Relaxed structures from a DFT study of the reaction Si-O + H2O → Si-OH + H-O of one molecule with one Si-O bond in amorphous SiO2 of low density

They can include metastable forms, forms that only their symmetry keeps from distorting, and reference structures, such as a clean host or a free molecule. Many lattices were held, and may come from another functional. Learned potentials proposed many of the starting structures, and made any amorphous part.

A cell of the film with the gas or its products, at a minimum along the reaction's path (2 H, 73 O and 36 Si atoms), relaxed in r2SCAN+rVV10:
111
Lattice="12.0063 -0.0987 -0.417 -0.0958 12.1549 0.129 -0.4126 0.1279 12.502" pbc="T T T"
O 8.106 12.029 -0.073
Si 10.92 10.129 0.019
Si 7.534 4.02 0.114
O 2.01 4.377 0.092
O 11.816 8.79 0.124
O 10.339 1.276 0.203
O 7.866 2.451 0.288
O 1.763 7.034 0.331
O 0.898 1.911 0.509
Si 0.68 3.519 0.481
O 8.851 4.924 0.474
O 7.257 9.541 0.593
O -0.086 11.503 0.604
Si 1.389 8.558 0.723
Si 7.071 7.946 0.841
Si 8.214 10.799 0.989
O 9.739 10.234 1.119
O 6.374 4.334 1.205
O 8.433 7.35 1.507
Si 9.032 5.871 1.789
O 5.806 7.665 1.83
O 0.144 4.047 1.891
O 10.587 5.992 2.179
O 1.724 8.695 2.302
O 7.784 11.387 2.434
Si 6.638 4.497 2.789
Si -0.095 5.215 2.956
O 8.131 5.159 2.959
O 1.176 6.201 3.065
Si 5.2 7.081 3.226
O 5.501 5.487 3.349
O 3.614 7.261 3.333
Si 2.032 7.541 3.407
O 6.624 3.041 3.489
O 11.643 4.332 3.92
Si 8.21 11.602 3.967
O 8.402 1.066 4.151
O 9.525 10.689 4.273
O 5.918 7.848 4.469
O 8.555 8.152 4.598
Si 7.269 2.145 4.661
O 11.165 8.625 4.811
O 1.616 8.011 4.899
O 7.046 11.03 4.95
Si 9.697 9.254 5.025
O 6.124 1.241 5.376
Si 11.245 4.83 5.392
Si 7.229 7.547 5.355
O 9.671 5.082 5.517
O 7.264 5.929 5.557
O 7.828 3.215 5.76
Si 0.358 7.871 5.914
O 4.636 11.152 5.935
Si 6.091 11.835 5.972
Si 8.225 4.757 6.115
O -0.014 6.316 6.095
O 11.632 3.668 6.415
O 9.514 9.505 6.615
O 7.21 8.255 6.836
O 2.905 9.46 7.048
Si 3.576 10.909 7.119
O 2.497 12.126 7.114
O 0.694 8.348 7.433
O 6.705 11.778 7.468
Si 8.624 8.585 7.596
H 7.52 2.368 7.662
O 8.18 4.807 7.734
O 1.603 2.326 7.757
O 9.372 7.161 7.85
O 11.12 1.536 7.917
Si 0.113 2.897 8.065
Si 2.198 0.914 8.248
Si 2.071 8.681 8.208
O 7.177 1.979 8.481
O 4.324 10.91 8.555
Si 7.061 0.378 8.747
Si 8.835 5.907 8.732
O 2.897 7.363 8.703
O 10.604 11.139 8.814
Si 11.519 0.346 8.964
O 8.511 9.376 8.984
O 1.085 0.155 9.148
O 3.51 1.095 9.187
O 0.176 3.796 9.393
O 10.036 5.179 9.469
O 8.262 11.883 9.548
O 1.849 9.582 9.559
Si 9.278 10.649 9.613
O 5.202 6.531 9.773
O 7.793 6.505 9.794
Si 4.28 11.959 9.791
O 5.903 0.245 9.884
H 8.043 2.329 9.916
Si 11.421 4.648 10.026
Si 3.74 7.123 10.077
O 11.297 0.87 10.469
O 8.693 2.098 10.606
O 0.402 5.995 10.744
Si 6.493 6.247 10.705
O 3.822 8.541 10.878
Si 2.745 9.761 10.931
O 3.546 11.174 11.001
O 3.015 6.061 11.055
O 9.727 10.27 11.105
O 6.556 4.689 11.195
O 11.169 3.86 11.414
Si 1.614 5.937 11.822
O 6.436 7.282 11.948
Si 11.344 0.906 12.082
Si 8.429 1.497 12.069
O 1.829 9.67 12.258

A cell of the film after the reaction (2 H, 73 O and 36 Si atoms), relaxed in r2SCAN+rVV10:
111
Lattice="12.0063 -0.0987 -0.417 -0.0958 12.1549 0.129 -0.4126 0.1279 12.502" pbc="T T T"
Si 10.897 10.109 -0.003
O 8.049 11.979 -0.031
Si 7.465 3.996 0.101
O 1.943 4.377 0.064
O 11.823 8.795 0.112
O 11.873 11.411 0.134
O 10.265 1.267 0.222
O 7.771 2.42 0.297
O 1.765 7.042 0.302
O 8.805 4.873 0.442
O 0.824 1.914 0.474
Si 0.619 3.527 0.479
O 7.231 9.487 0.588
Si 1.398 8.565 0.704
Si 7.024 7.895 0.833
Si 8.183 10.734 1.014
O 9.723 10.199 1.106
O 6.325 4.342 1.2
O 8.386 7.292 1.487
Si 8.998 5.817 1.76
O 5.765 7.628 1.827
O 0.135 4.028 1.917
O 10.554 5.964 2.127
O 1.744 8.695 2.28
O 7.757 11.296 2.465
Si 6.614 4.457 2.789
O 8.125 5.093 2.941
Si -0.127 5.22 2.96
O 1.131 6.224 3.059
Si 5.183 7.05 3.234
O 3.595 7.213 3.333
O 6.581 2.986 3.448
O 5.502 5.462 3.375
Si 2.024 7.543 3.395
O 11.597 4.373 3.939
Si 8.211 11.588 3.982
O 8.409 1.058 4.09
O 9.548 10.7 4.279
O 5.902 7.844 4.459
Si 7.302 2.153 4.637
O 8.541 8.19 4.56
O 11.16 8.59 4.786
O 1.628 8.05 4.879
Si 9.706 9.253 5.01
O 7.07 11.043 5.004
Si 7.231 7.565 5.327
O 6.187 1.27 5.412
Si 11.299 4.858 5.441
O 7.315 5.954 5.509
O 7.941 3.285 5.593
O 9.749 5.16 5.677
Si 0.382 7.893 5.906
O 4.651 11.244 5.985
Si 6.135 11.876 6.03
Si 8.25 4.776 6.102
O 0.089 6.324 6.122
O 11.749 3.668 6.413
O 9.54 9.481 6.606
O 7.209 8.269 6.811
O 2.96 9.487 7.051
Si 3.615 10.942 7.174
O 2.493 12.121 7.251
O 0.706 8.43 7.407
O 6.74 11.77 7.523
Si 8.614 8.596 7.584
O 8.085 4.831 7.721
O 11.178 1.512 7.895
O 1.674 2.346 7.881
O 9.339 7.173 7.891
Si 0.161 2.899 8.09
O 7.232 1.969 8.242
Si 2.088 8.723 8.19
Si 2.251 0.929 8.386
O 4.384 10.906 8.597
Si 8.77 5.903 8.724
O 2.865 7.374 8.678
Si 7.133 0.447 8.758
O 10.681 11.106 8.831
H 7.378 2.668 8.889
O 8.487 9.429 8.948
Si 11.537 0.347 8.983
O 1.126 0.23 9.335
O 3.585 1.082 9.292
O 0.122 3.78 9.433
O 9.961 5.131 9.444
O 1.893 9.629 9.546
O 8.38 11.965 9.521
Si 9.308 10.659 9.588
O 5.153 6.489 9.748
O 7.746 6.489 9.811
Si 4.377 11.939 9.845
O 5.995 0.244 9.92
Si 11.35 4.653 10.034
Si 3.695 7.094 10.049
H 9.229 1.794 10.133
O 11.107 0.926 10.447
O 8.445 2.075 10.628
Si 6.434 6.214 10.695
O 0.312 6.012 10.752
O 3.797 8.49 10.884
Si 2.777 9.756 10.933
O 2.94 6.02 10.989
O 3.643 11.129 11.044
O 9.703 10.24 11.086
O 6.489 4.652 11.177
O 11.084 3.875 11.432
Si 1.558 5.937 11.793
O 6.364 7.239 11.942
Si 11.263 0.913 12.073
Si 8.334 1.451 12.129
O 1.831 9.684 12.241

A cell of the film after the gas was taken out (72 O and 36 Si atoms), relaxed in r2SCAN+rVV10:
108
Lattice="12.0063 -0.0987 -0.417 -0.0958 12.1549 0.129 -0.4126 0.1279 12.502" pbc="T T T"
O 10.233 1.182 -0.234
O 7.953 2.492 -0.094
Si 7.614 4.05 -0.05
O 1.93 4.315 0.012
Si 10.85 10.092 0.09
O 11.858 11.368 0.106
O 8.949 4.911 0.34
O 1.662 6.975 0.278
O 11.737 8.752 0.262
O 7.931 12.022 0.272
O 0.804 1.836 0.48
Si 0.635 3.448 0.486
Si 1.317 8.499 0.698
O 7.277 9.504 0.692
Si 7.167 7.894 0.766
O 6.495 4.283 1.1
O 9.731 10.289 1.243
Si 8.162 10.742 1.249
O 8.551 7.309 1.398
Si 9.153 5.83 1.673
O 5.906 7.501 1.708
O 0.236 3.96 1.948
O 10.705 5.941 2.076
O 1.844 8.656 2.218
Si 6.769 4.438 2.685
O 8.262 5.107 2.838
O 7.734 11.104 2.78
Si 0.019 5.201 2.943
O 1.289 6.193 3.017
Si 5.336 7.001 3.145
O 3.752 7.194 3.236
O 5.638 5.41 3.293
Si 2.183 7.516 3.324
O 6.762 2.971 3.356
O 8.594 1.065 4.006
O 11.787 4.419 3.961
Si 8.373 11.588 4.198
O 6.073 7.837 4.341
O 9.736 10.714 4.387
Si 7.557 2.215 4.541
O 8.698 8.228 4.486
O 11.344 8.565 4.677
O 1.838 8.051 4.809
Si 9.903 9.216 5.001
Si 7.395 7.558 5.229
O 8.342 3.351 5.356
Si 11.439 4.976 5.426
O 7.433 5.943 5.377
O 6.476 1.493 5.507
O 9.905 5.426 5.503
O 7.487 11.299 5.549
Si 0.59 7.938 5.834
Si 8.472 4.841 5.932
O 0.324 6.376 6.151
Si 6.548 0.074 6.283
O 5.028 11.471 6.294
O 11.659 3.778 6.46
O 9.803 9.312 6.618
O 7.433 8.181 6.745
O 3.324 9.524 7.114
O 2.591 12.07 7.177
O 0.928 8.611 7.268
Si 3.845 11.036 7.283
O 8.263 4.723 7.537
Si 8.851 8.403 7.546
O 6.959 0.402 7.834
O 1.392 2.157 7.785
O 9.557 6.966 7.817
O 10.837 1.642 7.869
Si -0.025 2.89 8.079
Si 2.271 8.807 8.135
Si 1.887 0.685 8.23
Si 8.817 5.773 8.632
O 2.89 7.404 8.669
Si 11.163 0.34 8.798
O 4.455 11.092 8.78
O 0.459 11.99 8.765
O 9.842 11.453 8.909
O 8.701 9.073 8.979
O 0.068 3.73 9.448
Si 6.991 0.316 9.464
O 2.938 0.861 9.467
O 7.685 6.485 9.516
O 2.01 9.71 9.482
O 9.826 4.978 9.574
O 5.123 6.533 9.771
Si 8.918 10.432 9.779
O 7.411 10.984 9.977
Si 4.072 12.053 10.028
Si 11.274 4.559 10.073
Si 3.655 7.088 10.068
O 5.559 0.673 10.17
O 11.482 0.827 10.303
O 8.058 1.264 10.259
Si 6.495 6.3 10.576
O 0.211 5.949 10.747
O 2.856 5.992 10.936
O 3.727 8.449 10.962
Si 2.724 9.723 10.967
O 6.583 4.76 11.085
O 9.643 10.153 11.183
O 3.559 11.089 11.22
O 11.062 3.794 11.483
Si 1.484 5.883 11.756
O 6.579 7.362 11.797
Si 11.325 0.839 11.904
Si 8.255 1.286 11.889
O 1.641 9.612 12.15

A cell of the film with the gas or its products, at a minimum along the reaction's path (2 H, 73 O and 36 Si atoms), relaxed in r2SCAN+rVV10:
111
Lattice="12.0063 -0.0987 -0.417 -0.0958 12.1549 0.129 -0.4126 0.1279 12.502" pbc="T T T"
O 10.177 1.203 -0.202
O 7.879 2.463 -0.016
Si 7.519 4.014 0.006
Si 10.786 10.08 0.048
O 1.898 4.307 0.065
O 11.785 11.365 0.104
O 11.693 8.749 0.208
O 7.884 12.003 0.221
O 1.618 6.965 0.309
O 8.835 4.906 0.394
O 0.734 1.848 0.484
Si 0.568 3.459 0.477
Si 1.27 8.495 0.711
O 7.185 9.483 0.688
Si 7.045 7.881 0.815
O 6.39 4.243 1.148
O 9.658 10.241 1.201
Si 8.099 10.725 1.19
O 8.399 7.284 1.496
Si 9.026 5.812 1.737
O 5.758 7.518 1.735
O 0.101 3.985 1.915
O 10.579 5.952 2.125
O 1.73 8.646 2.255
Si 6.651 4.408 2.735
O 7.676 11.14 2.704
O 8.155 5.051 2.898
Si -0.105 5.194 2.948
O 1.167 6.179 3.046
Si 5.21 6.994 3.171
O 5.53 5.405 3.319
O 3.626 7.17 3.286
O 6.619 2.953 3.439
Si 2.057 7.504 3.362
O 11.652 4.381 3.951
O 8.472 1.061 4.062
Si 8.278 11.574 4.139
O 5.958 7.828 4.358
O 9.644 10.711 4.353
O 8.591 8.22 4.532
Si 7.408 2.176 4.613
O 1.703 8.037 4.846
O 11.223 8.571 4.775
Si 9.779 9.238 5.036
Si 7.27 7.57 5.26
Si 11.324 4.926 5.424
O 7.32 5.953 5.444
O 7.319 11.181 5.397
O 8.104 3.32 5.513
O 9.781 5.337 5.546
O 6.356 1.401 5.583
Si 0.469 7.908 5.886
Si 8.333 4.835 6.003
O 0.185 6.34 6.145
O 4.883 11.336 6.219
O 11.595 3.735 6.445
Si 6.328 12.045 6.35
O 9.613 9.415 6.64
O 7.258 8.226 6.76
O 3.219 9.418 7.148
O 2.481 11.971 7.148
O 0.828 8.514 7.346
Si 3.734 10.938 7.269
H 6.629 2.358 7.511
O 8.153 4.769 7.627
Si 8.662 8.5 7.564
O 6.921 0.066 7.743
O 1.335 2.093 7.713
O 9.407 7.07 7.801
O 10.783 1.646 7.889
Si -0.052 2.855 8.058
Si 1.816 0.627 8.2
Si 2.181 8.725 8.197
O 6.652 2.369 8.484
Si 8.801 5.846 8.664
O 2.817 7.332 8.747
O 4.369 11.046 8.748
Si 11.098 0.332 8.81
H 7.238 3.095 8.751
O 0.384 11.965 8.777
O 9.777 11.456 8.893
O 8.462 9.164 8.99
Si 6.937 0.531 9.352
O 2.876 0.828 9.417
O 0.116 3.708 9.414
O 9.932 5.054 9.449
O 1.934 9.654 9.527
O 7.719 6.465 9.667
O 5.122 6.526 9.767
Si 8.785 10.518 9.787
Si 11.338 4.575 10.015
O 7.367 11.202 10.044
Si 4.031 12.04 9.984
O 5.481 0.705 10.102
Si 3.654 7.072 10.116
O 11.411 0.827 10.314
O 8.04 1.384 10.271
Si 6.454 6.267 10.634
O 0.304 5.935 10.712
O 3.731 8.459 10.965
Si 2.702 9.715 10.986
O 6.508 4.713 11.119
O 2.925 5.986 11.062
O 9.578 10.15 11.144
O 3.518 11.096 11.197
O 11.049 3.826 11.421
Si 1.507 5.873 11.805
Si 11.257 0.842 11.915
Si 8.203 1.293 11.89
O 6.477 7.305 11.869
O 1.655 9.598 12.203

A cell of the film with the gas or its products, at a minimum along the reaction's path (2 H, 73 O and 36 Si atoms), relaxed in r2SCAN+rVV10:
111
Lattice="12.0063 -0.0987 -0.417 -0.0958 12.1549 0.129 -0.4126 0.1279 12.502" pbc="T T T"
O 10.161 1.186 -0.145
O 7.852 2.459 -0.061
Si 7.521 4.016 -0.052
O 1.829 4.309 0.005
Si 10.749 10.078 0.018
O 11.768 11.348 0.066
O 11.649 8.74 0.164
O 7.854 11.998 0.247
O 8.841 4.902 0.315
O 1.592 6.972 0.269
O 0.727 1.828 0.464
Si 0.535 3.436 0.468
O 7.178 9.475 0.634
Si 7.053 7.87 0.746
Si 1.228 8.499 0.668
O 6.386 4.293 1.07
O 9.642 10.239 1.191
Si 8.077 10.704 1.197
O 8.436 7.294 1.383
Si 9.045 5.82 1.653
O 5.789 7.501 1.692
O 0.12 3.952 1.925
O 10.596 5.935 2.052
O 1.703 8.654 2.207
Si 6.656 4.435 2.66
O 7.647 11.067 2.725
O 8.154 5.094 2.818
Si -0.092 5.193 2.921
O 1.179 6.182 3
Si 5.217 6.996 3.126
O 3.634 7.195 3.212
O 6.658 2.965 3.319
O 5.524 5.404 3.27
Si 2.062 7.513 3.306
O 11.666 4.416 3.939
O 8.485 1.05 3.961
Si 8.271 11.567 4.14
O 5.961 7.82 4.322
O 9.639 10.703 4.35
Si 7.438 2.188 4.501
O 8.592 8.216 4.476
O 11.233 8.56 4.695
O 1.724 8.043 4.795
Si 9.79 9.216 4.993
Si 7.283 7.553 5.211
O 6.351 1.452 5.442
O 8.193 3.325 5.362
Si 11.353 4.956 5.417
O 7.337 5.935 5.369
O 9.81 5.376 5.531
O 7.361 11.255 5.46
Si 0.487 7.932 5.833
Si 8.36 4.819 5.917
O 0.217 6.368 6.141
Si 6.449 0.03 6.222
O 4.919 11.443 6.256
O 11.625 3.755 6.431
O 9.659 9.333 6.606
O 7.29 8.183 6.722
O 3.242 9.509 7.116
O 2.505 12.053 7.196
O 0.841 8.596 7.268
Si 3.765 11.025 7.283
O 8.143 4.706 7.537
Si 8.693 8.442 7.538
O 6.938 0.327 7.735
O 1.346 2.152 7.812
O 9.408 6.999 7.805
O 10.776 1.651 7.853
Si -0.074 2.886 8.07
Si 2.189 8.792 8.13
H 7.123 3.04 8.235
Si 1.827 0.674 8.264
Si 8.72 5.784 8.617
O 2.803 7.378 8.65
Si 11.075 0.346 8.794
O 6.454 2.566 8.764
O 4.403 11.094 8.765
O 0.391 12 8.809
O 9.771 11.451 8.851
O 8.503 9.132 8.955
Si 6.924 0.545 9.376
O 0 3.749 9.427
O 2.881 0.835 9.495
H 6.285 3.134 9.538
O 9.746 4.976 9.527
O 7.58 6.451 9.521
O 1.944 9.689 9.483
Si 8.767 10.511 9.733
O 5.017 6.455 9.756
O 7.319 11.163 9.926
Si 3.56 7.053 10.049
Si 4.041 12.04 10.031
Si 11.188 4.558 10.054
O 5.492 0.701 10.185
O 11.331 0.856 10.305
O 8.085 1.308 10.287
Si 6.385 6.246 10.568
O 0.104 5.956 10.753
O 2.751 5.965 10.915
O 3.661 8.409 10.943
O 6.498 4.679 11.042
Si 2.677 9.702 10.959
O 9.518 10.183 11.126
O 3.534 11.052 11.21
O 10.966 3.779 11.455
Si 1.386 5.877 11.749
O 6.454 7.282 11.803
Si 11.229 0.834 11.91
Si 8.2 1.271 11.909
O 1.601 9.603 12.151

A cell of the film after the reaction (2 H, 73 O and 36 Si atoms), relaxed in r2SCAN+rVV10:
111
Lattice="12.0063 -0.0987 -0.417 -0.0958 12.1549 0.129 -0.4126 0.1279 12.502" pbc="T T T"
Si 10.891 10.131 -0.19
O 11.846 8.833 -0.103
O 8.003 11.928 -0.066
O 11.827 11.449 0.007
O 10.208 1.305 0.119
Si 7.455 3.976 0.173
O 1.884 4.391 0.157
O 1.778 7.061 0.33
O 0.75 1.938 0.447
O 7.804 2.417 0.415
Si 0.547 3.546 0.532
O 8.783 4.869 0.516
O 7.212 9.445 0.587
Si 1.382 8.586 0.689
Si 7.014 7.853 0.834
O 9.739 10.1 0.94
Si 8.217 10.667 0.935
O 6.281 4.339 1.224
O 8.359 7.28 1.549
Si 8.962 5.806 1.84
O 5.722 7.589 1.781
O 0.07 4.008 1.991
O 10.51 5.936 2.25
O 1.598 8.72 2.287
O 7.953 11.36 2.339
Si 6.534 4.464 2.816
O 8.046 5.091 2.996
Si -0.134 5.22 3.028
O 1.118 6.238 3.057
Si 5.141 7.061 3.206
O 3.561 7.303 3.298
O 5.404 5.463 3.375
Si 1.978 7.58 3.385
O 6.489 2.995 3.467
Si 8.111 11.587 3.9
O 8.299 1.041 4.104
O 11.698 4.425 4.051
O 5.938 7.822 4.4
O 9.387 10.731 4.417
O 6.716 11.014 4.497
Si 7.177 2.119 4.638
O 8.598 8.142 4.604
O 11.21 8.838 4.822
O 1.624 8.082 4.881
Si 9.681 9.287 5.088
Si 7.239 7.527 5.304
O 6.042 1.219 5.355
Si 11.29 4.976 5.505
O 7.293 5.915 5.527
O 7.792 3.214 5.662
O 9.701 5.016 5.652
Si 6.071 11.768 5.772
Si 0.383 8.055 5.922
O 4.593 11.19 5.989
Si 8.2 4.71 6.104
O -0.129 6.547 6.135
O 9.538 9.407 6.692
O 7.157 8.242 6.772
O -0.117 4.077 7.009
O 7.141 11.5 6.953
H 7.409 0.154 7.343
Si 3.719 10.981 7.308
O 2.414 11.953 7.308
O 0.851 8.565 7.395
O 3.29 9.434 7.37
Si 8.537 8.531 7.599
O 8.062 4.715 7.732
O 1.475 2.184 7.815
O 10.898 1.825 7.858
O 9.248 7.09 7.861
H 7.432 2.479 8.066
Si 0.117 3 8.145
O 7.062 1.595 8.211
Si 2.182 8.712 8.298
Si 1.885 0.717 8.354
O 4.598 11.362 8.622
Si 8.769 5.805 8.716
O 9.835 11.595 8.656
Si 11.084 0.52 8.821
O 2.803 7.29 8.802
O 8.34 9.305 8.979
O 0.449 12.157 9.057
O 10.04 5.074 9.341
O 2.99 0.904 9.528
O 0.251 3.738 9.575
O 1.957 9.627 9.646
Si 8.833 10.71 9.579
Si 7.048 0.931 9.694
O 5.152 6.405 9.79
O 7.77 6.353 9.839
O 7.486 11.565 9.774
Si 4.189 12.144 9.988
Si 11.385 4.648 10.067
Si 3.701 7.012 10.132
O 5.545 0.889 10.31
O 11.059 1.019 10.359
O 8.074 1.796 10.594
Si 6.448 6.13 10.72
O 0.325 6.025 10.791
O 9.669 10.354 10.916
O 3.841 8.414 10.953
Si 2.863 9.71 11.02
O 2.963 5.948 11.096
O 3.759 11.051 11.1
O 6.495 4.575 11.226
O 11.022 3.954 11.49
Si 1.552 5.927 11.856
O 6.412 7.18 11.946
Si 11.208 0.956 11.963
Si 8.253 1.413 12.163
O 1.932 9.691 12.335

A cell of the film after the gas was taken out (72 O and 36 Si atoms), relaxed in r2SCAN+rVV10:
108
Lattice="12.0063 -0.0987 -0.417 -0.0958 12.1549 0.129 -0.4126 0.1279 12.502" pbc="T T T"
O 10.151 1.163 -0.218
O 7.873 2.478 -0.078
Si 7.536 4.036 -0.038
O 1.84 4.301 0.015
Si 10.768 10.077 0.103
O 11.777 11.352 0.118
O 1.581 6.962 0.292
O 11.654 8.737 0.274
O 7.846 12.008 0.288
O 8.87 4.897 0.351
O 0.723 1.82 0.493
Si 0.552 3.432 0.502
Si 1.235 8.486 0.711
O 7.195 9.489 0.701
Si 7.087 7.878 0.774
O 6.416 4.272 1.11
O 9.649 10.275 1.256
Si 8.079 10.726 1.263
O 8.475 7.297 1.402
Si 9.075 5.818 1.682
O 5.829 7.484 1.72
O 0.166 3.943 1.967
O 10.627 5.924 2.085
O 1.762 8.644 2.23
Si 6.69 4.426 2.696
O 8.182 5.099 2.848
O 7.652 11.084 2.794
Si -0.059 5.186 2.958
O 1.209 6.18 3.033
Si 5.257 6.985 3.157
O 3.673 7.182 3.246
O 5.557 5.394 3.305
Si 2.104 7.504 3.336
O 6.691 2.958 3.366
O 8.518 1.047 4.015
O 11.705 4.406 3.976
Si 8.291 11.57 4.212
O 5.993 7.819 4.355
O 9.653 10.695 4.404
Si 7.488 2.203 4.55
O 8.617 8.209 4.495
O 11.264 8.546 4.684
O 1.761 8.041 4.822
Si 9.823 9.195 5.013
Si 7.316 7.538 5.241
O 8.284 3.339 5.356
Si 11.36 4.967 5.44
O 7.353 5.922 5.389
O 6.409 1.49 5.523
O 9.829 5.428 5.515
O 7.403 11.288 5.564
Si 0.512 7.925 5.844
Si 8.401 4.827 5.941
O 0.253 6.362 6.165
Si 6.469 0.07 6.297
O 4.944 11.477 6.305
O 11.57 3.768 6.475
O 9.728 9.286 6.63
O 7.358 8.157 6.758
O 3.231 9.533 7.118
O 2.509 12.084 7.193
O 0.843 8.604 7.278
Si 3.758 11.043 7.293
O 8.194 4.701 7.545
Si 8.774 8.38 7.562
O 6.876 0.394 7.849
O 1.306 2.162 7.822
O 9.48 6.944 7.844
O 10.749 1.631 7.884
Si -0.12 2.886 8.1
Si 2.188 8.807 8.142
Si 1.804 0.687 8.253
Si 8.724 5.755 8.649
O 2.815 7.403 8.667
Si 11.079 0.328 8.811
O 4.369 11.088 8.791
O 0.378 11.984 8.778
O 9.76 11.438 8.921
O 8.622 9.058 8.991
Si 6.908 0.302 9.48
O 2.854 0.853 9.492
O -0.047 3.73 9.467
O 7.577 6.473 9.508
O 1.926 9.701 9.494
O 9.707 4.963 9.622
O 5.026 6.507 9.79
Si 8.836 10.417 9.79
O 7.329 10.97 9.986
Si 3.988 12.042 10.044
Si 11.163 4.549 10.104
Si 3.561 7.075 10.073
O 5.477 0.658 10.188
O 11.399 0.815 10.317
O 7.977 1.248 10.276
Si 6.403 6.283 10.585
O 0.095 5.942 10.776
O 2.744 5.981 10.924
O 3.638 8.432 10.973
Si 2.64 9.709 10.979
O 6.506 4.744 11.094
O 9.559 10.14 11.196
O 3.478 11.073 11.233
O 10.967 3.775 11.511
Si 1.384 5.872 11.764
O 6.494 7.345 11.806
Si 11.243 0.823 11.918
Si 8.173 1.271 11.905
O 1.557 9.599 12.162

A cell of the film with the gas or its products, at a minimum along the reaction's path (2 H, 73 O and 36 Si atoms), relaxed in r2SCAN+rVV10:
111
Lattice="12.6219 -0.3229 -0.1743 -0.3247 11.9577 0.0603 -0.176 0.0617 12.094" pbc="T T T"
O 7.208 4.429 -0.047
O 9.442 7.799 0.057
Si 10.404 6.479 0.214
O 2.91 3.069 0.4
Si 9.01 9.215 0.741
O 4.297 0.282 0.84
O 9.632 5.178 0.786
O 4.824 4.758 1.044
O 8.821 0.653 1.113
O 11.653 6.893 1.137
Si 8.223 4.555 1.22
O 0.011 10.124 1.299
Si 1.386 10.962 1.251
Si 5.995 9.127 1.465
O 7.605 9.076 1.539
Si 3.584 3.875 1.626
O 8.426 3.107 1.926
O 10.078 9.619 1.867
O 2.697 10.218 1.911
O 1.458 0.328 2.127
O 7.621 5.676 2.227
O 5.32 7.869 2.214
O 5.39 10.458 2.184
Si 3.969 11.228 2.19
O 2.531 4.883 2.284
Si 8.931 1.635 2.403
Si 11.577 9.72 2.381
Si 12.333 7.009 2.587
O 4.096 2.812 2.732
O 1.317 7.147 2.671
O 10.452 1.733 2.958
O 11.996 8.437 3.244
O 11.723 10.997 3.346
Si 2.261 6.031 3.376
O 4.057 0.001 3.54
Si 0.766 0.255 3.606
O 8.073 1.024 3.639
O 6.148 4.109 3.571
O 11.686 5.925 3.574
Si 7.107 5.377 3.718
Si 5.031 7.507 3.773
O 3.641 6.692 3.89
Si 5.048 3.059 4.014
O 0.289 1.698 4.093
Si 11.448 1.996 4.206
O 6.272 6.62 4.322
O 11.741 3.552 4.387
O 5.736 1.689 4.488
O 8.38 4.969 4.619
O 1.401 5.366 4.587
O 4.986 8.851 4.656
O 1.453 11.532 4.734
Si 7.021 0.774 4.839
Si -0.213 5.298 4.822
Si 3.32 -0.05 4.997
O 6.272 11.165 4.993
O 4.182 3.645 5.25
O 10.834 1.445 5.622
Si 5.241 10.094 5.645
O 3.275 1.306 5.87
O 3.803 10.804 5.928
O 12.102 5.454 6.149
Si 8.375 4.525 6.173
O 7.49 1.233 6.325
Si 3.829 2.691 6.513
O 9.646 3.608 6.518
O 7.037 3.709 6.518
Si 10.619 2.38 6.934
O 8.423 5.921 6.986
O 5.822 9.568 7.054
Si 6.769 2.302 7.372
O 5.128 2.409 7.436
O 12.028 3.08 7.359
O 2.699 3.411 7.402
Si 12.222 4.686 7.562
O 10.024 1.609 8.23
O 1.066 5.275 8.342
O 6.175 0.499 8.447
Si 7.729 6.374 8.357
O 7.481 7.981 8.377
H 5.219 0.352 8.467
O 11.065 5.252 8.511
O 6.275 5.67 8.512
Si 6.106 8.831 8.452
H 6.289 11.592 8.526
Si 2.447 4.495 8.573
O 7.644 2.552 8.736
O 3.648 5.566 8.65
O 4.894 7.854 8.906
Si 4.958 6.264 9.244
Si 9.065 2.184 9.428
O 8.684 5.912 9.561
O 6.257 9.999 9.569
Si 10.08 5.12 9.769
O 2.344 3.734 9.989
O 9.733 3.545 10.053
O 8.926 1.047 10.585
O 3.289 1.378 10.587
O 4.074 11.022 10.671
O 5.162 6.045 10.844
O 4.84 3.459 10.919
O 10.828 5.962 10.928
Si 3.3 2.932 10.989
Si 5.578 10.492 10.957
Si 3.442 0.05 11.47
O 6.483 11.692 11.571
Si 8.393 0.048 11.749
Si 5.463 4.724 11.739
O 8.768 10.52 11.774
O 1.635 11.397 11.826
O 5.451 9.24 11.979
